Relaxed structures: Fm-3m PbTe(110) on Fm-3m Na2S(110)

1 cell of PbTe(110) on 1 of Na2S(110), with [1-10] along [1-10]; the film is strained by −0.5% and −0.5% in the plane and +0.5% along its normal. The learned potential PET-MAD placed the film on the substrate, for up to three pairs of terminations. DFT then relaxed up to 6 Å on each side of the interface, with the rest of the substrate held and the rest of the film rigid, and the same atoms of each slab alone.

The interface (16 Na, 10 Pb, 8 S and 10 Te atoms), relaxed in r2SCAN+rVV10:
44
Lattice="4.5791 0 0 0 6.4759 0 0 0 53.76" pbc="T T F"
Na 0.003 1.747 7.223
Na 0.004 4.723 7.23
S 2.294 3.237 7.252
S 0 0.001 9.405
Na 2.29 1.627 9.484
Na 2.289 4.849 9.482
Na 0 1.619 11.753
S 2.29 3.238 11.753
Na 0 4.857 11.753
S 0 0 14.042
Na 2.29 1.619 14.042
Na 2.29 4.857 14.042
Na 0 1.619 16.332
S 2.29 3.238 16.332
Na 0 4.857 16.332
S 0 0 18.622
Na 2.29 1.619 18.622
Na 2.29 4.857 18.622
Na 0.006 1.645 20.893
S 2.298 3.242 20.93
Na 0.006 4.838 20.895
S 4.531 0.008 23.109
Na 2.306 4.834 23.25
Na 2.308 1.659 23.253
Te 0.883 3.25 25.638
Pb 0.706 0.011 25.837
Pb 3.085 3.257 27.915
Te 3.168 0.019 28.031
Pb 0.884 0.016 30.317
Te 0.884 3.254 30.317
Te 3.173 0.016 32.629
Pb 3.173 3.254 32.629
Pb 0.884 0.016 34.941
Te 0.884 3.254 34.941
Te 3.173 0.016 37.253
Pb 3.173 3.254 37.253
Pb 0.884 0.016 39.565
Te 0.884 3.254 39.565
Te 3.173 0.016 41.877
Pb 3.173 3.254 41.877
Te 0.88 3.245 44.304
Pb 0.887 0.014 44.433
Pb 3.171 3.278 46.365
Te 3.173 0.01 46.537

The strained slab of Fm-3m PbTe(110) alone (10 Pb and 10 Te atoms), relaxed in r2SCAN+rVV10:
20
Lattice="4.5791 0 0 0 6.4759 0 0 0 34.56" pbc="T T F"
Te 0.914 3.209 6.843
Pb 0.918 0.181 7.013
Pb 3.208 3.258 8.956
Te 3.206 6.474 9.076
Pb 0.919 0.029 11.496
Te 0.919 3.267 11.496
Te 3.209 0.029 13.808
Pb 3.209 3.267 13.808
Pb 0.919 0.029 16.12
Te 0.919 3.267 16.12
Te 3.209 0.029 18.433
Pb 3.209 3.267 18.433
Pb 0.919 0.029 20.745
Te 0.919 3.267 20.745
Te 3.209 0.029 23.057
Pb 3.209 3.267 23.057
Te 0.916 3.258 25.484
Pb 0.923 0.027 25.613
Pb 3.207 3.291 27.545
Te 3.208 0.023 27.716
